Relaxed structures from a DFT study of an O vacancy near the interface of amorphous HfO2 on amorphous InGaZnO4

They can include metastable forms and reference structures, such as a clean host or a free molecule. Learned potentials proposed many of the starting structures, and made any amorphous part.

A periodic cell (Ga20Hf40In20O159Zn20), relaxed in r2SCAN:
259
Lattice="11 0 0 0 11 0 0 0 26.3517" pbc="T T T"
O 7.851 1.006 0.071
O 6.003 8.361 0.074
In 1.706 9.27 0.206
O 4.34 5.649 0.428
O 5.085 0.095 0.528
O 3.396 8.2 0.689
Ga 0.819 4.207 0.792
In 9.548 2.02 0.915
O 10.364 5.505 0.932
Zn 5.029 2.034 1.027
O 0.241 7.865 1.115
O 7.576 9.695 1.494
Zn 6.96 7.474 1.573
O 7.117 5.363 1.709
In 4.786 9.499 1.81
In 9.66 9.479 1.827
O 0.741 10.196 1.886
Zn 7.158 0.535 1.966
In 1.793 0.99 1.99
O 0.556 2.76 2.051
O 1.828 5.179 2.083
In 3.616 6.489 2.213
O 3.495 2.17 2.291
Ga 8.928 5.431 2.254
O 8.782 7.4 2.255
Ga 0.596 6.584 2.443
O 6.389 2.317 2.452
O 9.235 0.657 2.59
O 9.014 3.516 2.65
O 5.346 7.685 2.768
Zn 6.095 4.194 2.935
O 3.146 10.383 2.869
O 1.952 7.612 3.149
Zn 2.773 3.703 3.209
O 5.83 10.762 3.389
O 4.397 4.83 3.528
Ga 1.616 9.387 3.499
O 10.374 5.784 3.619
Zn 4.27 0.903 3.668
Zn 7.87 2.334 3.809
O 10.415 9.174 3.891
In 10.739 3.536 3.952
O 1.097 0.895 4.117
In 10.179 0.191 4.534
O 7.673 6.008 4.51
In 9.189 7.524 4.513
In 5.855 7.287 4.766
Ga 6.88 10.409 4.826
O 7.408 8.701 4.946
O 6.707 3.365 5.043
O 2.004 4.046 5.032
O 3.745 6.924 4.995
O 8.205 0.771 5.133
O 3.772 1.686 5.34
O 2.057 9.462 5.342
In 3.799 4.949 5.667
Ga 7.329 4.864 5.918
In 2.054 0.603 6.009
Zn 5.381 2.225 6.102
Ga 3.074 8.146 6.149
O 6.049 0.154 6.308
Ga 0.691 3.55 6.369
O 5.734 5.719 6.359
O 10.024 7.527 6.448
O 10.998 10.788 6.458
O 4.861 8.57 6.685
Zn 0.406 8.86 6.852
Ga 7.733 1.047 7.074
O 1.204 2.082 7.429
O 8.424 4.994 7.393
O 0.334 4.946 7.501
O 1.952 7.645 7.494
Ga 4.94 10.231 7.478
O 9.145 2.195 7.571
Ga 9.897 6.123 7.591
O 3.164 10.699 7.638
O 6.426 2.334 7.702
O 3.357 4.609 7.666
Zn 5.609 7.075 7.768
O 8.499 10.61 7.979
Zn 1.907 5.851 8.246
In 10.389 0.636 8.304
O 7.252 7.359 8.705
In 7.975 3.457 8.847
O 0.586 9.665 8.829
O 5.788 10.507 9.05
Zn 2.07 2.362 9.122
Ga 2.392 10.047 9.222
Ga 4.309 4.601 9.318
O 4.569 6.534 9.298
O 10.298 6.783 9.335
In 7.614 9.284 9.258
Zn 5.556 1.496 9.45
O 3.98 2.751 9.575
O 6.165 4.542 10.026
O 3.677 8.996 10.011
Ga 10.919 8.466 10.083
O 2.201 0.554 10.222
O 7.268 2.01 10.233
O 2.473 5.513 10.19
O 10.15 1.03 10.327
O 9.059 4.05 10.575
In 6.394 6.666 10.561
Ga 3.218 7.248 10.603
O 9.294 9.143 10.634
Ga 9.673 5.776 10.768
O 1.39 2.842 10.91
O 1.421 7.999 11.072
O 6.521 8.849 11.089
Ga 4.964 9.935 11.101
In 8.397 0.705 11.333
O 5.115 0.759 11.319
Zn 0.683 0.67 11.494
In 3.419 1.899 11.562
O 8.231 6.505 11.632
Zn 6.84 3.413 11.651
Ga 1.739 4.481 11.655
O 0.027 5.287 11.911
O 4.609 6.819 11.927
O 3.519 3.967 12.174
In 9.898 3.298 12.433
O 0.324 10.019 12.535
In 8.588 8.506 12.562
O 4.253 9.485 12.77
O 7.971 2.222 12.858
Ga 4.518 5.267 12.887
Ga 1.076 8.385 12.957
O 8.095 10.568 13
O 10.807 1.6 13.146
O 6.235 4.564 13.148
O 2.665 1.058 13.309
O 2.03 6.734 13.434
O 10.411 7.555 13.381
Zn 5.517 8.279 13.456
O 1.174 3.957 13.585
Zn 7.777 5.844 13.724
O 7.225 7.673 13.849
Zn 10.303 10.774 13.921
O 9.398 4.652 13.982
Hf 0.23 5.778 14.126
Zn 3.298 10.367 14.147
Hf 1.443 2.155 14.444
Hf 7.437 1.001 14.588
O 4.28 5.539 14.72
O 1.869 8.892 14.733
O 5.668 2.274 15.038
Hf 3.006 7.157 15.254
O 4.72 8.245 15.303
Hf 5.692 4.251 15.381
O 8.989 10.912 15.354
O 0.689 0.34 15.504
O 8.44 2.382 15.699
O 7.349 5.241 15.698
O 6.121 10.854 15.715
O 2.887 2.638 15.837
O 1.652 5.688 15.814
O 0.095 2.808 15.911
O 10.206 6.04 15.921
O 3.377 10.759 16.058
Hf 9.204 4.286 16.184
Hf 4.544 1.29 16.507
Hf 10.01 1.169 16.557
Hf 1.31 9.748 16.698
Hf 5.849 9.059 16.756
O 7.519 8.056 16.904
O 2.415 7.865 17.128
O 10.821 8.268 17.126
O 5.387 4.244 17.317
Hf 0.616 6.421 17.445
Hf 1.769 3.345 17.472
O 10.891 4.336 17.645
O 10.476 10.605 17.801
O 5.094 7.397 17.884
O 5.852 1.455 18.044
O 8.313 4.597 17.954
Hf 6.737 6.092 18.116
Hf 9.039 8.744 18.114
O 9.319 1.968 18.289
O 3.47 2.272 18.263
O 2.255 10.255 18.342
O 5.104 9.9 18.528
O 7.952 10.387 18.548
O 1.023 1.965 18.641
O 2.117 5.134 18.55
Hf 3.545 8.48 18.994
Hf 5.218 3.204 19.15
O 8.113 7.164 19.172
Hf 9.819 3.759 19.286
O 10.578 6.109 19.31
Hf 9.653 0.402 19.627
Hf 6.296 0.227 19.745
Hf 2.549 0.827 19.67
O 5.822 5.275 19.672
O 1.65 7.746 19.669
O 9.968 8.919 19.957
O 6.829 2.483 20.185
O 4.544 1.241 20.377
Hf 1.37 5.737 20.367
O 8.614 4.747 20.526
O 0.497 0.145 20.599
O 4.249 7.565 20.645
O 2.976 9.897 20.612
O 0.414 4.005 20.721
O 9.676 2.181 20.75
O 4.151 3.8 20.786
O 8.096 0.131 20.919
Hf 9.238 6.652 20.884
Hf 0.782 9.096 21.017
O 2.251 1.963 21.389
O 5.966 9.883 21.447
Hf 4.652 5.689 21.575
O 0.134 6.982 21.744
Hf 7.542 3.509 21.751
Hf 0.358 2.207 21.872
O 7.881 7.763 21.852
O 2.532 5.903 21.981
Hf 4.105 2.297 22.32
O 6.481 5.159 22.276
Hf 4.151 9.191 22.251
Hf 7.879 9.717 22.368
O 2.052 8.647 22.594
O 10.049 9.502 22.55
O 4.013 0.186 22.852
O 6.146 2.384 22.897
O 8.915 5.548 22.864
O 5.049 7.35 23.095
O 4.115 4.237 23.213
O 8.72 2.801 23.251
O 0.571 0.759 23.447
Hf 1.49 6.919 23.441
O 0.39 3.346 23.532
Hf 7.228 6.657 23.568
O 8.479 0.048 24.019
O 7.252 8.698 24.102
O 3.22 2.078 24.303
Hf 9.655 4.355 24.353
Hf 10.376 10.347 24.351
O 3.902 9.223 24.527
O 6.082 0.247 24.613
Hf 7.297 1.928 24.568
O 0.06 5.961 24.599
O 2.9 6.276 24.703
Hf 4.084 0.198 24.885
O 5.861 5.799 24.884
O 0.581 8.566 24.871
Hf 1.162 1.993 25.009
Hf 3.916 4.287 25.177
O 8.467 6.301 25.273
Hf 4.535 7.358 25.305
O 8.143 3.577 25.555
O 5.478 3.032 25.779
Hf 7.26 9.941 25.761
O 10.773 0.703 25.928
O 10.678 3.25 25.937
Hf 10.138 7.199 25.881
O 9.291 9.183 25.907
O 2.193 3.602 26.044
O 2.337 0.338 26.127
Zn 6.75 4.747 26.262

A periodic cell (Ga20Hf40In20O159Zn20, charge +2), relaxed in r2SCAN:
259
Lattice="11 0 0 0 11 0 0 0 26.3517" pbc="T T T"
O 7.872 1.029 0.044
O 6.03 8.279 0.107
In 1.727 9.194 0.164
O 5.242 10.986 0.414
Ga 0.711 4.178 0.658
O 3.46 8.177 0.691
In 9.682 1.796 0.85
O 4.205 5.249 0.759
Zn 5.373 1.918 0.944
O 10.311 5.47 0.977
O 0.266 7.823 1.096
O 7.567 9.695 1.51
Zn 7.029 7.508 1.639
In 1.977 0.919 1.739
O 0.601 2.511 1.734
O 7.234 5.309 1.84
In 9.682 9.419 1.838
In 4.873 9.532 1.813
Zn 3.38 3.917 1.922
O 0.798 10.184 1.882
Zn 7.3 0.53 2.059
O 3.696 2.071 2.081
O 1.619 4.931 2.197
In 3.694 6.611 2.332
O 8.82 7.42 2.317
O 6.621 2.373 2.403
Ga 0.583 6.539 2.43
Ga 9.009 5.389 2.478
O 9.305 0.553 2.561
O 5.415 7.741 2.836
O 3.173 10.434 2.832
O 9.348 3.528 3.035
Zn 6.15 4.183 3.048
O 1.97 7.57 3.085
Ga 1.643 9.348 3.429
O 5.826 10.851 3.381
O 4.362 4.777 3.494
In 0.387 3.457 3.648
Zn 4.256 0.989 3.68
O 10.422 5.913 3.722
Zn 8.002 2.421 3.89
O 10.507 9.181 3.909
O 0.881 1.387 4.276
In 10.194 0.18 4.541
O 7.664 6.052 4.62
In 9.219 7.557 4.578
Ga 6.869 10.444 4.811
O 3.707 6.939 4.916
In 5.866 7.318 4.867
O 6.694 3.389 5.027
O 7.426 8.75 4.95
O 8.22 0.782 5.118
O 1.554 4.139 5.16
O 2.152 9.59 5.216
O 3.727 1.819 5.328
In 3.605 4.9 5.453
In 2.024 0.687 6.009
Ga 7.248 4.875 5.986
Zn 5.367 2.257 6.124
Ga 3.047 8.201 6.06
O 6.014 0.169 6.287
O 5.582 5.649 6.339
O 9.963 7.563 6.547
O 0.039 10.773 6.46
O 4.839 8.524 6.671
Ga 1.24 3.817 6.937
Zn 0.333 8.878 6.952
Ga 7.736 1.041 7.059
O 2.921 4.577 7.403
O 1.946 7.759 7.445
Ga 4.917 10.208 7.447
O 9.17 2.185 7.497
O 8.352 5.013 7.458
O 1.207 2.062 7.551
O 3.142 10.697 7.614
O 6.461 2.345 7.687
Ga 9.801 6.176 7.708
O 0.236 5.03 7.848
Zn 5.454 6.937 7.805
O 8.497 10.613 7.979
In 10.392 0.661 8.301
Zn 1.909 6.053 8.359
O 7.12 7.351 8.689
In 8.071 3.405 8.849
O 0.554 9.703 8.876
O 5.757 10.496 9.02
Zn 2.134 2.195 9.211
In 7.564 9.269 9.22
Ga 2.391 9.996 9.2
O 4.462 6.36 9.338
Zn 5.608 1.495 9.423
O 10.167 6.931 9.438
O 4.009 2.741 9.496
Ga 4.276 4.537 9.87
O 3.69 8.929 9.962
O 7.332 1.965 10.2
O 6.169 4.544 10.247
Ga 10.85 8.583 10.185
O 2.273 0.463 10.283
O 10.19 1.106 10.323
O 2.348 5.565 10.258
O 9.05 4.085 10.579
In 6.395 6.68 10.589
Ga 3.164 7.267 10.703
O 9.207 9.296 10.672
Ga 9.664 5.806 10.824
O 1.514 2.776 10.985
O 1.392 8.067 11.1
O 6.494 8.844 11.078
Ga 4.946 9.929 11.066
In 8.438 0.63 11.305
O 5.167 0.753 11.293
Zn 0.703 0.698 11.504
In 3.479 1.853 11.599
Zn 6.872 3.387 11.691
Ga 1.716 4.458 11.688
O 8.223 6.545 11.681
O 3.716 4.07 11.852
O 10.992 5.223 11.954
O 4.602 6.843 11.951
In 9.819 3.285 12.441
O 0.272 10.036 12.519
In 8.563 8.533 12.611
O 4.207 9.494 12.729
O 7.963 2.197 12.839
Ga 4.568 5.286 12.914
Ga 1.056 8.416 12.991
O 8.066 10.582 13.021
O 10.84 1.652 13.149
O 6.259 4.57 13.225
O 2.726 1.079 13.353
O 2.019 6.756 13.428
O 10.403 7.55 13.379
Zn 5.495 8.316 13.44
O 1.374 4.008 13.567
Zn 7.776 5.877 13.777
O 7.191 7.7 13.882
Zn 10.323 10.819 13.941
O 9.406 4.647 14.003
Hf 0.23 5.777 14.134
Zn 3.31 10.35 14.166
Hf 1.469 2.188 14.442
Hf 7.438 0.989 14.596
O 4.232 5.49 14.718
O 1.848 8.9 14.736
O 5.674 2.272 15.036
Hf 2.988 7.145 15.252
O 4.694 8.235 15.278
Hf 5.693 4.243 15.392
O 9.005 10.927 15.363
O 0.704 0.353 15.503
O 8.455 2.396 15.683
O 7.338 5.261 15.735
O 6.116 10.839 15.699
O 2.905 2.647 15.84
O 1.636 5.682 15.818
O 0.118 2.842 15.879
O 10.198 6.049 15.921
O 3.383 10.735 16.069
Hf 9.195 4.297 16.197
Hf 4.536 1.281 16.492
Hf 10.032 1.197 16.554
Hf 5.822 9.049 16.741
Hf 1.283 9.743 16.698
O 7.496 8.058 16.912
O 2.392 7.857 17.12
O 10.804 8.265 17.135
O 5.378 4.253 17.328
Hf 1.766 3.353 17.463
Hf 0.608 6.421 17.457
O 10.881 4.335 17.638
O 10.453 10.607 17.801
O 5.063 7.384 17.866
O 5.835 1.44 18.023
O 8.302 4.613 17.975
Hf 6.726 6.094 18.111
Hf 9.023 8.739 18.115
O 9.315 2 18.265
O 3.458 2.268 18.254
O 2.241 10.226 18.339
O 5.092 9.883 18.524
O 1.014 1.931 18.583
O 2.109 5.132 18.551
O 7.945 10.39 18.559
Hf 3.525 8.463 18.975
Hf 5.2 3.195 19.123
O 8.091 7.165 19.173
Hf 9.801 3.805 19.29
O 10.571 6.077 19.325
Hf 9.611 0.433 19.596
Hf 2.531 0.818 19.629
Hf 6.279 0.214 19.73
O 5.827 5.266 19.687
O 1.639 7.724 19.67
O 9.96 8.813 19.966
O 6.823 2.465 20.13
O 4.53 1.24 20.352
Hf 1.368 5.719 20.379
O 0.441 0.134 20.579
O 8.62 4.783 20.573
O 4.241 7.566 20.642
O 2.94 9.889 20.61
O 9.632 2.203 20.716
O 0.424 3.975 20.702
O 4.122 3.805 20.755
O 8.084 0.123 20.927
Hf 9.234 6.713 20.887
Hf 0.766 9.077 21.02
O 2.228 1.942 21.342
O 5.945 9.88 21.435
Hf 4.658 5.679 21.545
Hf 7.512 3.485 21.69
Hf 0.329 2.168 21.811
O 0.146 6.949 21.767
O 7.827 7.767 21.873
O 2.54 5.888 22.001
Hf 4.132 9.195 22.205
Hf 4.077 2.3 22.256
O 6.469 5.141 22.306
Hf 7.838 9.73 22.385
O 10.037 9.444 22.528
O 2.045 8.614 22.606
O 3.999 0.201 22.805
O 6.121 2.369 22.825
O 8.911 5.637 22.906
O 5.049 7.329 23.095
O 8.71 2.777 23.176
O 4.119 4.24 23.191
O 0.549 0.732 23.393
O 0.387 3.321 23.476
Hf 1.497 6.881 23.459
Hf 7.191 6.655 23.559
O 8.512 0.004 24.024
O 7.189 8.686 24.122
O 3.167 2.082 24.24
Hf 9.635 4.319 24.261
Hf 10.385 10.29 24.312
O 6.133 0.214 24.501
Hf 7.255 1.958 24.516
O 3.947 9.266 24.473
O 0.05 5.909 24.638
Hf 4.144 0.262 24.813
O 2.935 6.311 24.801
Hf 1.156 1.989 24.908
O 0.575 8.503 24.863
O 5.741 5.761 25.013
Hf 3.999 4.252 25.141
Hf 4.547 7.471 25.22
O 8.375 6.347 25.338
O 8.047 3.663 25.401
O 5.445 2.818 25.599
O 10.583 3.197 25.841
Hf 7.241 9.948 25.765
O 10.879 0.613 25.879
Hf 10.109 7.165 25.893
O 9.295 9.162 25.926
O 2.175 3.622 25.997
O 2.421 0.242 26.065
Zn 7.008 5.002 26.298

A periodic cell (Ga20Hf40In20O159Zn20), relaxed in r2SCAN:
259
Lattice="11 0 0 0 11 0 0 0 26.3517" pbc="T T T"
O 7.793 0.988 0.046
O 6.01 8.345 0.08
In 1.702 9.25 0.226
O 4.352 5.655 0.422
O 5.104 0.055 0.464
O 3.41 8.204 0.67
In 9.438 2.104 0.841
Ga 0.822 4.262 0.796
O 10.335 5.526 0.868
Zn 5.097 1.995 0.995
O 0.213 7.877 1.122
O 7.553 9.708 1.506
Zn 6.953 7.476 1.597
O 7.111 5.388 1.719
In 4.811 9.508 1.81
In 9.651 9.521 1.83
O 0.72 10.23 1.822
In 1.82 0.996 1.899
Zn 7.198 0.544 2.015
O 1.823 5.325 2.016
O 0.779 2.867 2.147
O 3.556 2.141 2.227
Ga 8.958 5.439 2.209
In 3.602 6.544 2.199
O 8.774 7.413 2.262
O 6.454 2.34 2.407
O 9.239 0.71 2.533
O 9.056 3.542 2.506
Ga 0.597 6.672 2.507
O 5.339 7.692 2.793
O 3.171 10.389 2.817
Zn 6.061 4.184 2.881
Zn 2.652 3.686 3.004
O 1.932 7.74 3.167
O 4.323 4.772 3.433
O 5.811 10.797 3.384
Ga 1.586 9.54 3.538
O 10.36 5.808 3.619
Zn 4.228 0.92 3.662
Zn 7.954 2.426 3.785
O 10.345 9.256 3.904
O 1.204 0.603 4.052
In 10.705 3.499 4.063
In 10.171 0.33 4.512
In 9.164 7.553 4.501
O 7.636 6.036 4.584
In 5.839 7.282 4.803
Ga 6.859 10.412 4.809
O 1.815 4.001 4.88
O 6.692 3.349 5.018
O 3.725 6.884 4.959
O 7.373 8.705 4.965
O 8.161 0.762 5.125
O 3.74 1.727 5.345
O 2.062 9.422 5.403
In 3.773 4.872 5.494
Ga 7.29 4.832 5.933
In 2.064 0.558 6.022
Zn 5.39 2.196 6.09
Ga 3.06 8.077 6.146
O 6.009 0.113 6.313
O 5.64 5.606 6.365
O 10.017 7.52 6.447
O 10.995 10.811 6.44
Ga 1.319 3.722 6.677
O 4.847 8.469 6.726
Zn 0.394 8.872 6.798
Ga 7.739 1.01 7.045
O 2.935 4.474 7.358
O 8.369 4.992 7.427
O 1.255 2.028 7.465
Ga 4.938 10.153 7.475
O 9.146 2.152 7.554
O 0.288 4.941 7.587
Ga 9.869 6.104 7.576
O 1.967 7.673 7.551
O 6.445 2.301 7.695
O 3.184 10.685 7.666
Zn 5.513 6.906 7.804
O 8.492 10.583 7.99
In 10.391 0.626 8.287
Zn 1.889 5.91 8.31
O 7.151 7.314 8.723
In 8.033 3.398 8.837
O 0.57 9.665 8.818
Zn 2.13 2.199 9.146
O 5.777 10.448 9.058
In 7.599 9.233 9.229
Ga 2.392 9.957 9.202
O 4.487 6.324 9.33
O 10.25 6.805 9.343
Zn 5.61 1.457 9.407
O 4.011 2.713 9.501
Ga 4.294 4.506 9.865
O 3.704 8.909 9.977
Ga 10.89 8.475 10.067
O 7.309 1.966 10.227
O 6.193 4.517 10.234
O 2.358 5.516 10.228
O 2.254 0.447 10.261
O 10.176 1.048 10.323
O 9.091 4.033 10.55
In 6.41 6.653 10.605
Ga 3.177 7.224 10.643
O 9.274 9.177 10.639
Ga 9.688 5.758 10.767
O 1.508 2.761 10.944
O 1.402 8.029 11.066
O 6.536 8.825 11.101
Ga 4.976 9.905 11.058
In 8.421 0.629 11.306
O 5.166 0.734 11.292
Zn 0.696 0.663 11.485
In 3.462 1.82 11.561
Zn 6.852 3.352 11.703
Ga 1.727 4.429 11.667
O 8.264 6.496 11.654
O 3.726 4.048 11.846
O 0.011 5.213 11.935
O 4.607 6.821 11.932
In 9.836 3.27 12.426
O 0.322 10.037 12.549
In 8.612 8.498 12.579
O 4.251 9.489 12.738
O 7.975 2.182 12.857
Ga 4.562 5.275 12.911
Ga 1.083 8.404 12.964
O 8.139 10.558 13.023
O 10.865 1.649 13.146
O 6.257 4.554 13.211
O 2.756 1.085 13.353
O 2.043 6.757 13.422
O 10.436 7.538 13.378
Zn 5.534 8.31 13.445
O 1.4 3.999 13.553
Zn 7.799 5.843 13.746
O 7.229 7.67 13.845
Zn 10.337 10.816 13.942
O 9.436 4.631 13.99
Hf 0.257 5.768 14.121
Zn 3.338 10.353 14.163
Hf 1.494 2.181 14.444
Hf 7.47 0.99 14.617
O 4.248 5.496 14.716
O 1.878 8.904 14.731
O 5.703 2.277 15.06
Hf 3.007 7.164 15.252
O 4.729 8.232 15.282
Hf 5.705 4.25 15.404
O 9.038 10.935 15.38
O 0.733 0.367 15.509
O 8.48 2.394 15.704
O 7.365 5.248 15.699
O 6.148 10.845 15.708
O 2.928 2.652 15.846
O 1.658 5.692 15.811
O 0.142 2.853 15.88
O 10.22 6.051 15.905
O 3.419 10.743 16.065
Hf 9.216 4.304 16.195
Hf 4.558 1.294 16.518
Hf 10.064 1.207 16.577
Hf 1.308 9.755 16.706
Hf 5.842 9.058 16.758
O 7.518 8.072 16.907
O 2.412 7.873 17.119
O 10.819 8.277 17.125
O 5.402 4.262 17.336
Hf 0.618 6.433 17.449
Hf 1.788 3.367 17.47
O 10.894 4.343 17.646
O 10.489 10.619 17.798
O 5.088 7.399 17.875
O 5.859 1.461 18.044
O 8.318 4.616 17.958
Hf 6.739 6.103 18.138
Hf 9.039 8.759 18.119
O 9.331 1.983 18.296
O 3.477 2.288 18.268
O 2.263 10.265 18.335
O 2.119 5.155 18.547
O 5.112 9.902 18.528
O 1.027 1.958 18.587
O 7.959 10.403 18.552
Hf 3.542 8.49 18.998
Hf 5.223 3.212 19.163
O 8.116 7.184 19.179
Hf 9.821 3.775 19.295
O 10.576 6.123 19.306
Hf 9.652 0.409 19.635
Hf 2.55 0.836 19.669
O 5.826 5.289 19.686
O 1.645 7.761 19.661
Hf 6.299 0.233 19.755
O 9.972 8.954 19.952
O 6.837 2.49 20.179
O 4.546 1.251 20.371
Hf 1.371 5.757 20.371
O 8.611 4.76 20.524
O 0.504 0.165 20.591
O 4.243 7.573 20.642
O 2.977 9.908 20.602
O 0.421 4.015 20.706
O 9.675 2.194 20.764
O 4.149 3.811 20.786
O 8.095 0.144 20.923
Hf 9.24 6.659 20.897
Hf 0.778 9.115 21.025
O 2.248 1.985 21.37
O 5.966 9.892 21.443
Hf 4.65 5.698 21.588
O 0.137 6.998 21.738
Hf 7.542 3.519 21.755
Hf 0.36 2.218 21.88
O 7.891 7.779 21.853
O 2.528 5.916 21.983
Hf 4.152 9.195 22.248
Hf 4.099 2.31 22.32
O 6.485 5.166 22.275
Hf 7.88 9.735 22.381
O 10.055 9.522 22.55
O 2.052 8.66 22.589
O 3.99 0.192 22.832
O 6.133 2.392 22.871
O 8.924 5.561 22.859
O 5.057 7.346 23.084
O 4.114 4.253 23.211
O 8.685 2.842 23.286
O 0.574 0.778 23.441
O 0.371 3.365 23.533
Hf 1.491 6.937 23.453
Hf 7.23 6.667 23.562
O 8.477 0.06 24.009
O 7.241 8.704 24.101
O 3.222 2.09 24.293
Hf 9.653 4.38 24.38
Hf 10.368 10.374 24.364
O 3.917 9.218 24.503
O 6.072 0.246 24.552
Hf 7.252 1.942 24.572
O 0.054 5.986 24.588
O 2.905 6.287 24.699
Hf 4.073 0.194 24.863
O 5.87 5.792 24.876
O 0.578 8.582 24.876
Hf 1.161 2.018 25.009
Hf 3.933 4.294 25.182
O 8.462 6.282 25.261
Hf 4.547 7.358 25.302
O 8.184 3.546 25.631
O 5.51 3.017 25.736
Hf 7.227 9.957 25.767
O 10.737 0.759 25.908
Hf 10.127 7.221 25.884
O 9.27 9.201 25.906
O 10.716 3.277 25.958
O 2.208 3.626 26.045
O 2.321 0.34 26.09
Zn 6.787 4.777 26.262
